Relaxed structures from a DFT study of Al on Si's site at the Si core of the basal 90° Shockley partial in SiC (P63mc)

They can include metastable forms and reference structures, such as a clean host or a free molecule. Learned potentials proposed many of the starting structures, and made any amorphous part.

The defect in the dipole's cell (AlC448Si447, charge +1), relaxed in r2SCAN:
896
Lattice="19.5527 -20.1928 -1.5565 17.7566 20.1928 1.5522 0 0 12.3107" pbc="T T T"
Si 8.973 -2.385 -0.184
C 8.888 -5.503 -0.063
C 17.577 -17.963 -0.018
Si 19.372 -17.342 -0.012
C 19.455 -15.449 -0.012
Si 15.946 -14.787 -0.015
Si 21.245 -14.825 -0.012
C 15.972 -12.9 -0.013
C 21.283 -12.923 -0.013
Si 14.21 -12.266 -0.013
Si 19.513 -12.288 -0.012
Si 24.853 -12.313 -0.019
C 14.205 -10.396 -0.014
C 19.519 -10.397 -0.011
C 24.864 -10.402 -0.013
Si 12.43 -9.785 -0.015
Si 17.742 -9.765 -0.011
Si 23.081 -9.763 -0.011
Si 28.432 -9.762 -0.015
C 12.41 -7.913 -0.019
C 17.717 -7.873 -0.009
C 23.069 -7.854 -0.007
C 28.439 -7.832 -0.008
Si 8.881 -7.35 -0.036
Si 14.169 -7.28 -0.012
Si 19.486 -7.244 -0.007
Si 24.851 -7.212 -0.006
Si 30.231 -7.205 -0.017
C 14.127 -5.404 -0.007
C 19.431 -5.353 -0.003
C 24.814 -5.308 -0.001
C 30.256 -5.288 -0.023
Si 10.642 -4.885 -0.018
Si 5.407 -4.812 -0.022
Si 15.871 -4.748 -0.003
Si 21.196 -4.715 -0.003
Si 32.077 -4.685 -0.016
Si 26.601 -4.636 0.014
C 10.651 -3.055 -0.007
C 5.489 -2.926 -0.019
C 15.772 -2.857 0.006
C 21.083 -2.816 -0.002
C 32.171 -2.775 -0.031
C 26.495 -2.745 0.001
Si 13.986 -2.253 0.006
Si 3.789 -2.238 0.009
Si 19.264 -2.205 0.002
Si 24.674 -2.18 0.012
Si 30.376 -2.121 -0.019
C 13.786 -0.366 0.031
C 19.065 -0.316 0.006
C 24.379 -0.266 0.006
C 36.006 -0.302 -0.009
C 4.053 -0.346 0.07
Si 5.932 0.243 0.122
Si 11.991 0.23 0.073
Si 27.485 0.575 0.113
Si 9.406 0.205 1.202
C 8.07 -3.027 1.363
C 8.969 2.095 1.413
C 20.23 -17.981 1.53
C 22.12 -15.467 1.528
C 16.806 -15.43 1.523
Si 23.921 -14.853 1.521
Si 18.587 -14.807 1.525
C 13.328 -12.875 1.525
C 18.623 -12.912 1.526
C 23.953 -12.942 1.521
Si 16.859 -12.278 1.526
Si 22.178 -12.299 1.525
C 11.549 -10.407 1.524
C 16.859 -10.396 1.527
C 22.188 -10.4 1.528
C 27.539 -10.411 1.523
Si 9.772 -9.803 1.522
Si 15.085 -9.772 1.526
Si 20.407 -9.766 1.529
Si 25.76 -9.758 1.526
C 9.763 -7.941 1.51
C 15.061 -7.891 1.526
C 20.386 -7.866 1.532
C 25.759 -7.836 1.532
Si 11.528 -7.321 1.525
Si 16.822 -7.256 1.53
Si 22.162 -7.235 1.533
Si 27.546 -7.182 1.535
C 6.255 -5.456 1.515
C 11.507 -5.462 1.53
C 16.769 -5.371 1.535
C 22.11 -5.338 1.537
C 27.547 -5.257 1.546
Si 8.028 -4.875 1.457
Si 13.239 -4.785 1.531
Si 18.523 -4.729 1.536
Si 23.885 -4.697 1.539
Si 29.385 -4.634 1.53
C 2.887 -2.871 1.54
C 13.166 -2.895 1.544
C 18.41 -2.834 1.541
C 23.773 -2.793 1.543
C 29.52 -2.755 1.524
Si 6.371 -2.358 1.526
Si 11.394 -2.309 1.528
Si 16.608 -2.218 1.546
Si 21.941 -2.195 1.542
Si 33.114 -2.175 1.522
C 1.342 -0.317 1.548
C 21.712 -0.299 1.541
C 33.351 -0.277 1.496
Si 19.895 0.326 1.546
Si 35.16 0.338 1.521
Si 24.919 0.52 1.55
Si 29.913 0.454 1.509
C 3.353 2.193 1.55
C 19.736 2.218 1.548
C 30.084 2.325 1.545
Si 5.183 2.796 1.544
Si 10.754 2.758 1.516
Si 16.156 2.822 1.549
Si 21.473 2.869 1.549
Si 31.871 2.913 1.537
C 5.249 4.696 1.535
C 10.689 4.66 1.532
C 16.071 4.712 1.545
C 21.403 4.747 1.548
C 31.925 4.792 1.537
Si 7.057 5.306 1.509
Si 12.47 5.316 1.541
Si 17.839 5.356 1.545
Si 28.433 5.467 1.543
C 7.077 7.228 1.527
C 12.445 7.227 1.541
C 17.8 7.25 1.544
C 23.123 7.277 1.546
C 28.426 7.325 1.539
Si 10.654 7.854 1.538
Si 16.013 7.871 1.544
Si 21.343 7.887 1.545
Si 26.653 7.921 1.544
C 10.657 9.772 1.542
C 16.007 9.765 1.544
C 21.33 9.763 1.542
C 26.644 9.778 1.536
Si 14.228 10.403 1.544
Si 19.558 10.396 1.543
Si 24.867 10.385 1.539
C 14.25 12.311 1.546
C 19.572 12.286 1.544
C 24.865 12.251 1.534
Si 16.038 12.93 1.545
Si 21.346 12.899 1.541
C 16.093 14.826 1.547
C 21.388 14.78 1.542
Si 17.89 15.45 1.548
Si 16.255 17.994 1.548
Al 27.605 -2.143 1.585
C 11.156 -0.42 1.594
C 16.396 -0.331 1.563
Si 3.151 0.302 1.566
Si 14.571 0.285 1.586
C 14.386 2.178 1.553
C 24.959 2.331 1.56
Si 26.705 2.975 1.603
C 26.673 4.826 1.559
Si 23.15 5.402 1.551
C 18.003 17.347 1.553
C 27.986 -0.143 1.675
C 6.745 -0.523 1.758
C 8.277 -0.527 2.471
Si 8.807 -2.356 2.906
Si 8.881 -7.337 3.044
C 8.877 -5.479 3.02
Si 10.616 -4.829 3.05
Si 30.405 -2.128 3.048
C 30.77 -0.241 2.989
Si 32.544 0.368 3.035
Si 7.943 2.719 2.972
C 7.955 4.641 3.026
C 17.572 -17.963 3.06
Si 19.367 -17.341 3.066
C 19.452 -15.449 3.065
Si 15.953 -14.779 3.064
Si 21.242 -14.824 3.065
C 15.977 -12.895 3.065
C 21.281 -12.923 3.064
Si 14.211 -12.271 3.066
Si 19.512 -12.289 3.066
Si 24.855 -12.315 3.058
C 14.206 -10.401 3.066
C 19.518 -10.398 3.068
C 24.865 -10.403 3.065
Si 12.432 -9.79 3.063
Si 17.741 -9.766 3.067
Si 23.082 -9.763 3.067
Si 28.431 -9.761 3.064
C 12.416 -7.924 3.059
C 17.716 -7.874 3.069
C 23.069 -7.854 3.071
C 28.439 -7.831 3.073
Si 14.171 -7.281 3.064
Si 19.485 -7.245 3.071
Si 24.851 -7.211 3.071
Si 30.231 -7.204 3.074
C 14.131 -5.405 3.066
C 19.429 -5.354 3.076
C 24.815 -5.307 3.076
C 30.257 -5.288 3.082
Si 5.408 -4.817 3.064
Si 15.871 -4.746 3.074
Si 21.193 -4.717 3.076
Si 32.082 -4.692 3.073
Si 26.6 -4.624 3.087
C 5.495 -2.941 3.072
C 10.574 -2.935 3.058
C 15.769 -2.852 3.082
C 21.076 -2.819 3.08
C 32.186 -2.793 3.081
C 26.488 -2.73 3.149
Si 3.784 -2.248 3.079
Si 13.978 -2.247 3.088
Si 19.26 -2.204 3.081
Si 24.669 -2.18 3.081
C 3.971 -0.35 3.109
C 13.701 -0.365 3.143
C 19.053 -0.317 3.08
C 24.379 -0.274 3.071
C 35.996 -0.301 3.07
Si 5.765 0.24 3.146
Si 0.503 0.321 3.09
Si 17.247 0.311 3.09
Si 22.51 0.357 3.086
C 6.069 2.13 3.067
C 11.665 2.12 3.088
C 17.075 2.204 3.086
C 22.366 2.243 3.089
C 32.705 2.26 3.068
Si 2.488 2.829 3.091
Si 13.454 2.783 3.092
Si 18.827 2.844 3.084
Si 24.084 2.924 3.127
Si 34.487 2.873 3.071
Si 29.288 3.02 3.096
C 13.379 4.681 3.082
C 18.745 4.729 3.083
C 24.042 4.787 3.094
C 29.304 4.863 3.079
Si 9.759 5.279 3.066
Si 15.158 5.336 3.085
Si 20.501 5.375 3.085
Si 25.791 5.442 3.1
Si 31.077 5.448 3.078
C 9.759 7.207 3.075
C 15.123 7.239 3.083
C 20.466 7.26 3.083
C 25.774 7.305 3.084
Si 7.978 7.861 3.07
Si 13.333 7.861 3.082
Si 18.683 7.879 3.083
Si 23.997 7.904 3.083
Si 29.313 7.926 3.08
C 13.332 9.768 3.083
C 18.673 9.764 3.082
C 23.985 9.767 3.078
Si 11.552 10.42 3.081
Si 16.898 10.4 3.082
Si 22.211 10.39 3.08
C 11.567 12.344 3.084
C 16.918 12.298 3.083
C 22.216 12.269 3.079
Si 18.698 12.918 3.083
Si 23.989 12.87 3.073
Si 13.363 12.954 3.083
C 18.752 14.808 3.085
C 13.407 14.857 3.083
Si 20.537 15.427 3.083
Si 15.219 15.469 3.085
C 15.326 17.369 3.085
Si 18.91 17.979 3.093
Si 11.821 0.221 3.189
C 27.539 2.398 3.156
Si 27.855 0.59 3.448
Si 8.339 0.214 4.294
C 8.057 -3.006 4.496
Si 29.958 0.539 4.469
C 8.797 2.081 4.503
C 20.229 -17.979 4.604
Si 22.038 -17.36 4.609
C 22.119 -15.466 4.602
C 16.805 -15.433 4.602
Si 23.92 -14.851 4.596
Si 18.586 -14.809 4.605
C 13.323 -12.885 4.604
C 18.622 -12.913 4.605
C 23.953 -12.941 4.597
Si 16.858 -12.279 4.605
Si 22.178 -12.298 4.603
C 11.55 -10.406 4.601
C 16.858 -10.396 4.606
C 22.189 -10.398 4.606
C 27.538 -10.412 4.599
Si 9.773 -9.804 4.596
Si 15.085 -9.771 4.604
Si 20.407 -9.764 4.606
Si 25.759 -9.758 4.604
C 9.764 -7.943 4.583
C 15.06 -7.888 4.605
C 20.388 -7.864 4.61
C 25.757 -7.835 4.61
Si 11.527 -7.319 4.589
Si 16.821 -7.255 4.608
Si 22.164 -7.231 4.61
Si 27.542 -7.184 4.613
C 6.256 -5.462 4.596
C 11.505 -5.456 4.583
C 16.768 -5.37 4.612
C 22.114 -5.333 4.616
C 27.529 -5.253 4.627
Si 8.019 -4.866 4.556
Si 13.246 -4.796 4.605
Si 18.522 -4.729 4.615
Si 23.891 -4.684 4.616
Si 29.332 -4.611 4.604
C 2.889 -2.866 4.62
C 13.181 -2.916 4.616
C 18.409 -2.834 4.62
C 23.775 -2.78 4.626
C 29.326 -2.633 4.595
Si 11.414 -2.363 4.628
Si 6.375 -2.298 4.608
Si 16.609 -2.218 4.622
Si 21.935 -2.189 4.622
Si 33.126 -2.176 4.604
C 1.356 -0.318 4.638
C 16.409 -0.331 4.629
C 21.681 -0.301 4.607
C 33.342 -0.279 4.591
Si 14.596 0.288 4.644
Si 19.881 0.326 4.617
Si 35.152 0.339 4.608
Si 25.11 0.384 4.645
C 3.367 2.187 4.633
C 14.401 2.18 4.626
C 19.725 2.219 4.623
C 24.965 2.281 4.645
C 30.142 2.389 4.615
Si 10.684 2.685 4.6
Si 5.203 2.781 4.627
Si 16.163 2.825 4.625
Si 21.462 2.867 4.628
Si 31.895 2.94 4.613
C 10.657 4.619 4.611
C 5.256 4.686 4.615
C 16.075 4.714 4.622
C 21.398 4.749 4.623
C 26.665 4.84 4.646
C 31.941 4.811 4.614
Si 7.064 5.293 4.588
Si 12.453 5.296 4.618
Si 17.841 5.357 4.623
Si 23.143 5.414 4.627
Si 28.43 5.458 4.629
C 7.08 7.22 4.604
C 12.437 7.216 4.619
C 17.802 7.251 4.622
C 23.119 7.285 4.62
C 28.427 7.321 4.621
Si 10.652 7.854 4.615
Si 16.014 7.871 4.621
Si 21.341 7.89 4.621
Si 26.653 7.918 4.622
C 10.657 9.773 4.618
C 16.007 9.766 4.621
C 21.328 9.765 4.62
C 26.643 9.775 4.613
Si 14.229 10.406 4.62
Si 19.556 10.397 4.621
Si 24.868 10.387 4.616
C 14.25 12.313 4.621
C 19.571 12.286 4.621
C 24.866 12.255 4.611
Si 16.039 12.931 4.622
Si 21.345 12.898 4.619
C 16.093 14.827 4.623
C 21.387 14.778 4.62
Si 17.89 15.451 4.625
C 18.001 17.35 4.63
Si 16.251 17.994 4.627
Si 27.353 -2.086 4.663
C 6.593 -0.403 4.688
Si 3.179 0.297 4.665
Si 26.672 2.986 4.68
C 11.026 -0.533 4.838
C 26.882 -0.232 4.789
C 9.483 -0.554 5.513
Si 8.973 -2.385 5.971
C 17.579 -17.964 6.136
Si 19.372 -17.342 6.143
C 19.455 -15.45 6.143
Si 15.944 -14.791 6.14
Si 21.245 -14.825 6.143
C 15.971 -12.902 6.142
C 21.283 -12.923 6.142
Si 14.209 -12.269 6.14
Si 19.513 -12.289 6.143
Si 24.853 -12.313 6.136
C 14.204 -10.398 6.141
C 19.519 -10.397 6.145
C 24.864 -10.402 6.142
Si 12.43 -9.784 6.139
Si 17.742 -9.765 6.144
Si 23.083 -9.76 6.145
Si 28.432 -9.765 6.139
C 12.41 -7.913 6.136
C 17.717 -7.873 6.146
C 23.072 -7.848 6.149
C 28.441 -7.836 6.146
Si 8.881 -7.351 6.119
Si 14.169 -7.279 6.144
Si 19.486 -7.244 6.149
Si 24.856 -7.205 6.149
Si 30.233 -7.209 6.137
C 8.888 -5.503 6.092
C 14.128 -5.403 6.148
C 30.257 -5.29 6.132
Si 10.642 -4.885 6.137
Si 5.407 -4.812 6.133
Si 32.078 -4.692 6.14
C 10.652 -3.055 6.148
C 5.489 -2.926 6.136
C 32.158 -2.783 6.134
Si 30.368 -2.117 6.115
C 24.227 -0.268 6.131
C 36.002 -0.303 6.143
C 30.638 -0.219 6.065
Si 32.495 0.373 6.115
C 11.692 2.122 6.144
C 32.699 2.258 6.148
Si 7.954 2.722 6.091
C 7.959 4.644 6.126
Si 9.76 5.282 6.145
Si 7.978 7.861 6.146
C 19.43 -5.353 6.153
C 24.824 -5.29 6.158
Si 15.871 -4.747 6.152
Si 21.193 -4.713 6.155
Si 26.616 -4.625 6.184
C 15.773 -2.856 6.162
C 21.074 -2.815 6.16
Si 13.987 -2.253 6.162
Si 3.789 -2.238 6.165
Si 19.258 -2.202 6.161
Si 24.635 -2.132 6.181
C 13.788 -0.365 6.187
C 4.053 -0.346 6.225
C 19.055 -0.314 6.167
Si 11.992 0.23 6.229
Si 0.496 0.323 6.163
Si 17.24 0.311 6.174
Si 22.485 0.347 6.151
C 6.099 2.139 6.183
C 17.072 2.203 6.168
C 22.349 2.243 6.16
C 27.52 2.356 6.219
Si 13.467 2.795 6.156
Si 18.826 2.841 6.166
Si 24.065 2.936 6.164
Si 34.484 2.87 6.153
Si 29.274 2.954 6.169
C 13.385 4.688 6.158
C 18.745 4.728 6.163
C 24.031 4.802 6.159
C 29.296 4.824 6.163
Si 15.161 5.339 6.159
Si 20.502 5.374 6.164
Si 31.068 5.432 6.155
Si 25.783 5.451 6.177
C 9.759 7.21 6.152
C 15.126 7.24 6.159
C 20.466 7.26 6.161
C 25.77 7.313 6.164
Si 13.334 7.86 6.157
Si 18.683 7.879 6.161
Si 23.994 7.906 6.161
Si 29.313 7.928 6.156
C 13.334 9.765 6.158
C 18.673 9.764 6.16
C 23.983 9.77 6.156
Si 11.554 10.414 6.158
Si 16.897 10.4 6.16
Si 22.21 10.391 6.158
C 11.573 12.332 6.161
C 16.917 12.298 6.161
C 22.216 12.269 6.157
Si 13.367 12.949 6.162
Si 18.698 12.919 6.16
Si 23.989 12.867 6.152
C 13.415 14.85 6.164
C 18.752 14.809 6.162
Si 20.538 15.43 6.162
Si 15.222 15.467 6.164
C 15.333 17.367 6.168
Si 18.911 17.979 6.173
C 26.559 -2.682 6.253
Si 5.932 0.243 6.277
Si 27.172 0.54 6.515
Si 9.406 0.205 7.358
C 8.071 -3.027 7.518
Si 8.028 -4.875 7.612
C 33.351 -0.28 7.649
Si 25.085 0.532 7.571
C 8.969 2.095 7.569
C 20.231 -17.98 7.685
C 22.12 -15.467 7.683
C 16.808 -15.43 7.678
Si 23.921 -14.853 7.677
Si 18.588 -14.807 7.68
C 13.327 -12.876 7.68
C 18.623 -12.912 7.681
C 23.953 -12.942 7.677
Si 16.859 -12.278 7.68
Si 22.179 -12.298 7.681
C 11.549 -10.405 7.679
C 16.859 -10.396 7.681
C 22.189 -10.397 7.683
C 27.539 -10.412 7.678
Si 9.772 -9.802 7.677
Si 15.085 -9.772 7.681
Si 20.408 -9.764 7.684
Si 25.759 -9.759 7.681
C 9.763 -7.94 7.666
C 15.061 -7.891 7.681
C 20.388 -7.864 7.687
C 25.76 -7.836 7.687
Si 11.528 -7.321 7.681
Si 16.822 -7.256 7.685
Si 22.164 -7.231 7.688
Si 27.548 -7.195 7.689
C 6.255 -5.456 7.67
C 11.507 -5.462 7.685
C 16.769 -5.37 7.69
C 22.113 -5.334 7.693
C 27.554 -5.273 7.699
Si 13.239 -4.785 7.686
Si 18.522 -4.728 7.693
Si 23.887 -4.684 7.695
Si 29.382 -4.662 7.684
C 2.887 -2.871 7.695
C 13.166 -2.895 7.7
C 18.408 -2.833 7.7
C 23.768 -2.786 7.704
C 29.451 -2.761 7.683
Si 6.371 -2.358 7.681
Si 11.395 -2.309 7.683
Si 16.607 -2.217 7.704
Si 21.933 -2.183 7.7
Si 33.112 -2.176 7.677
C 11.156 -0.42 7.75
C 1.34 -0.317 7.703
C 16.398 -0.331 7.724
C 21.695 -0.296 7.705
Si 3.151 0.302 7.721
Si 14.572 0.286 7.744
Si 19.895 0.327 7.708
Si 35.159 0.337 7.675
Si 29.935 0.396 7.662
C 3.353 2.193 7.705
C 14.386 2.178 7.709
C 19.729 2.219 7.705
C 30.089 2.29 7.703
C 24.918 2.385 7.709
Si 5.183 2.796 7.699
Si 10.754 2.758 7.672
Si 16.156 2.822 7.706
Si 21.469 2.866 7.702
Si 31.866 2.899 7.691
Si 26.666 3.001 7.741
C 5.249 4.696 7.69
C 10.69 4.66 7.687
C 16.072 4.712 7.701
C 21.4 4.748 7.704
C 31.923 4.783 7.693
C 26.668 4.852 7.721
Si 7.057 5.306 7.664
Si 12.471 5.316 7.696
Si 17.84 5.355 7.702
Si 23.146 5.408 7.706
Si 28.43 5.468 7.695
C 7.077 7.228 7.682
C 12.445 7.226 7.697
C 17.801 7.25 7.7
C 23.12 7.283 7.701
C 28.427 7.328 7.694
Si 10.655 7.853 7.693
Si 16.013 7.87 7.699
Si 21.342 7.889 7.7
Si 26.653 7.924 7.699
C 10.658 9.771 7.697
C 16.007 9.764 7.699
C 21.329 9.765 7.698
C 26.644 9.78 7.691
Si 14.229 10.402 7.698
Si 19.557 10.397 7.699
Si 24.866 10.386 7.694
C 14.25 12.309 7.7
C 19.571 12.287 7.699
C 24.864 12.251 7.689
Si 16.039 12.93 7.7
Si 21.346 12.899 7.696
C 16.094 14.825 7.702
C 21.388 14.78 7.697
Si 17.89 15.45 7.703
C 18.003 17.347 7.709
Si 16.254 17.994 7.704
Si 27.657 -2.107 7.75
C 6.745 -0.523 7.913
C 28.167 -0.243 7.869
C 8.277 -0.526 8.626
Si 8.807 -2.356 9.061
Si 7.942 2.719 9.127
C 17.574 -17.962 9.217
Si 19.369 -17.34 9.222
C 19.453 -15.448 9.22
Si 15.957 -14.775 9.218
Si 21.243 -14.824 9.22
C 15.978 -12.893 9.22
C 21.282 -12.922 9.219
Si 14.212 -12.269 9.219
Si 19.512 -12.288 9.221
Si 24.855 -12.315 9.213
C 14.207 -10.399 9.22
C 19.518 -10.397 9.222
C 24.865 -10.403 9.22
Si 12.432 -9.789 9.218
Si 17.741 -9.766 9.222
Si 23.083 -9.761 9.222
Si 28.432 -9.765 9.219
C 12.416 -7.923 9.214
C 17.717 -7.874 9.224
C 23.073 -7.849 9.226
C 28.441 -7.837 9.227
Si 8.881 -7.337 9.2
Si 14.171 -7.281 9.219
Si 19.486 -7.244 9.226
Si 24.856 -7.207 9.227
Si 30.233 -7.21 9.229
C 8.877 -5.478 9.175
C 14.13 -5.405 9.221
C 19.43 -5.353 9.231
C 24.827 -5.293 9.229
C 30.26 -5.291 9.236
Si 5.408 -4.817 9.22
Si 10.616 -4.829 9.205
Si 15.87 -4.746 9.229
Si 21.194 -4.713 9.232
Si 32.085 -4.699 9.227
Si 26.62 -4.634 9.226
C 5.495 -2.94 9.228
C 10.574 -2.935 9.213
C 15.768 -2.853 9.239
C 21.075 -2.817 9.238
C 32.178 -2.8 9.229
C 26.57 -2.695 9.212
Si 3.784 -2.248 9.235
Si 13.977 -2.247 9.244
Si 19.261 -2.204 9.239
Si 24.682 -2.134 9.207
Si 30.405 -2.122 9.224
C 19.064 -0.316 9.247
C 35.996 -0.301 9.226
C 24.42 -0.241 9.174
C 30.81 -0.247 9.165
Si 0.502 0.321 9.246
Si 22.567 0.359 9.214
Si 32.564 0.365 9.202
C 6.069 2.13 9.222
C 11.665 2.12 9.243
C 17.077 2.204 9.244
C 22.363 2.245 9.244
C 32.713 2.259 9.224
Si 2.488 2.829 9.246
Si 13.455 2.783 9.248
Si 18.83 2.843 9.241
Si 34.491 2.874 9.226
Si 29.29 3.012 9.23
C 7.955 4.641 9.181
C 13.38 4.681 9.238
C 18.746 4.728 9.241
C 29.304 4.859 9.229
Si 9.76 5.278 9.221
Si 15.158 5.336 9.24
Si 20.503 5.374 9.241
Si 31.077 5.446 9.23
C 9.759 7.207 9.231
C 15.124 7.238 9.238
C 20.466 7.261 9.24
C 25.771 7.317 9.241
Si 7.978 7.86 9.225
Si 13.333 7.86 9.238
Si 18.684 7.879 9.239
Si 23.994 7.907 9.24
Si 29.314 7.928 9.232
C 13.333 9.767 9.238
C 18.673 9.764 9.238
C 23.983 9.77 9.235
Si 11.553 10.417 9.236
Si 16.898 10.399 9.238
Si 22.21 10.392 9.236
C 11.568 12.342 9.239
C 16.918 12.297 9.239
C 22.216 12.27 9.235
Si 18.698 12.918 9.238
Si 23.989 12.87 9.228
Si 13.365 12.95 9.238
C 18.752 14.808 9.24
C 13.409 14.852 9.238
Si 20.538 15.428 9.239
Si 15.22 15.467 9.24
C 15.324 17.367 9.241
Si 18.91 17.979 9.248
C 3.971 -0.35 9.264
C 13.701 -0.365 9.299
Si 5.765 0.24 9.301
Si 11.82 0.221 9.345
Si 17.253 0.311 9.253
C 27.537 2.381 9.281
Si 24.073 2.936 9.251
C 24.036 4.802 9.255
Si 25.784 5.457 9.251
Si 27.882 0.571 9.542
Si 8.339 0.214 10.449
Si 29.989 0.558 10.625
C 9.764 -7.943 10.738
Si 11.527 -7.319 10.744
C 11.505 -5.456 10.738
Si 8.019 -4.866 10.711
C 8.056 -3.006 10.651
Si 25.147 0.402 10.748
C 8.797 2.081 10.658
Si 7.064 5.293 10.743
C 20.23 -17.979 10.76
Si 22.038 -17.36 10.764
C 22.119 -15.465 10.758
C 16.806 -15.431 10.758
Si 23.92 -14.851 10.752
Si 18.587 -14.808 10.76
C 13.325 -12.879 10.759
C 18.623 -12.912 10.76
C 23.953 -12.941 10.752
Si 16.86 -12.277 10.76
Si 22.178 -12.298 10.757
C 11.549 -10.406 10.757
C 16.859 -10.395 10.761
C 22.189 -10.398 10.76
C 27.538 -10.412 10.755
Si 9.773 -9.804 10.752
Si 15.085 -9.77 10.759
Si 20.408 -9.764 10.761
Si 25.759 -9.759 10.759
C 15.06 -7.888 10.76
C 20.389 -7.862 10.764
C 25.758 -7.837 10.764
Si 16.821 -7.255 10.763
Si 22.166 -7.23 10.766
Si 27.543 -7.188 10.766
C 6.256 -5.462 10.752
C 16.768 -5.371 10.767
C 22.119 -5.33 10.768
C 27.532 -5.26 10.773
Si 13.245 -4.796 10.761
Si 18.522 -4.729 10.77
Si 23.897 -4.68 10.768
Si 29.335 -4.617 10.763
C 2.889 -2.866 10.775
C 13.18 -2.917 10.771
C 18.409 -2.835 10.776
C 23.795 -2.767 10.761
C 29.331 -2.635 10.759
Si 11.413 -2.363 10.783
Si 6.375 -2.299 10.764
Si 16.609 -2.219 10.778
Si 21.953 -2.19 10.768
Si 33.13 -2.175 10.758
Si 27.37 -2.119 10.811
C 6.593 -0.403 10.843
C 1.357 -0.317 10.794
C 16.41 -0.332 10.786
C 21.746 -0.298 10.766
C 33.353 -0.278 10.758
Si 3.179 0.297 10.821
Si 14.596 0.287 10.8
Si 19.909 0.328 10.778
Si 35.158 0.339 10.769
C 3.367 2.187 10.788
C 14.402 2.18 10.782
C 19.734 2.218 10.782
C 24.975 2.289 10.781
C 30.152 2.406 10.762
Si 10.684 2.685 10.755
Si 5.203 2.781 10.782
Si 16.164 2.825 10.781
Si 21.471 2.866 10.778
Si 31.907 2.949 10.762
Si 26.677 3.002 10.787
C 10.656 4.619 10.767
C 5.256 4.686 10.77
C 16.076 4.714 10.778
C 21.402 4.747 10.782
C 26.669 4.847 10.79
C 31.945 4.817 10.768
Si 12.453 5.296 10.773
Si 17.842 5.357 10.779
Si 23.146 5.414 10.784
Si 28.433 5.465 10.772
C 7.08 7.22 10.76
C 12.437 7.215 10.774
C 17.802 7.251 10.778
C 23.12 7.285 10.781
C 28.428 7.325 10.773
Si 10.653 7.853 10.77
Si 16.014 7.871 10.777
Si 21.341 7.89 10.778
Si 26.653 7.922 10.777
C 10.658 9.771 10.774
C 16.008 9.765 10.776
C 21.329 9.765 10.775
C 26.643 9.777 10.77
Si 14.229 10.405 10.776
Si 19.556 10.397 10.776
Si 24.868 10.388 10.771
C 14.25 12.312 10.777
C 19.571 12.286 10.777
C 24.866 12.256 10.767
Si 16.039 12.931 10.777
Si 21.345 12.898 10.775
C 16.094 14.826 10.778
C 21.387 14.778 10.776
Si 17.89 15.451 10.78
C 18.002 17.35 10.785
Si 16.252 17.994 10.781
C 26.902 -0.249 10.884
C 11.025 -0.533 10.993
C 9.483 -0.554 11.669
C 30.621 -0.205 12.239
Si 7.954 2.722 12.246
Si 0.498 0.323 12.32
Si 17.244 0.311 12.327
Si 22.52 0.363 12.318
Si 32.5 0.38 12.278
C 6.099 2.139 12.339
C 11.691 2.121 12.299
C 17.075 2.203 12.323
C 22.371 2.246 12.321
C 32.699 2.265 12.304
C 27.537 2.378 12.33
Si 13.467 2.795 12.311
Si 18.829 2.841 12.321
Si 24.088 2.928 12.3
Si 34.487 2.873 12.309
Si 29.307 2.994 12.308
C 7.959 4.644 12.281
C 13.384 4.688 12.313
C 18.746 4.727 12.319
C 24.043 4.789 12.321
C 29.3 4.844 12.313
Si 9.76 5.282 12.301
Si 15.161 5.339 12.314
Si 20.502 5.373 12.319
Si 25.791 5.446 12.328
Si 31.077 5.443 12.308
C 9.759 7.21 12.308
C 15.125 7.24 12.315
C 20.466 7.259 12.317
C 25.773 7.308 12.319
Si 7.978 7.861 12.302
Si 13.334 7.86 12.312
Si 18.683 7.879 12.317
Si 23.996 7.905 12.318
Si 29.313 7.928 12.311
C 13.334 9.765 12.313
C 18.673 9.764 12.316
C 23.984 9.768 12.312
Si 11.554 10.414 12.314
Si 16.898 10.4 12.316
Si 22.211 10.391 12.314
C 11.573 12.332 12.318
C 16.918 12.298 12.317
C 22.216 12.269 12.312
Si 13.367 12.949 12.318
Si 18.698 12.919 12.316
Si 23.99 12.867 12.307
C 13.415 14.85 12.32
C 18.752 14.809 12.318
Si 20.538 15.43 12.317
Si 15.223 15.467 12.318
C 15.335 17.366 12.319
Si 18.912 17.979 12.328
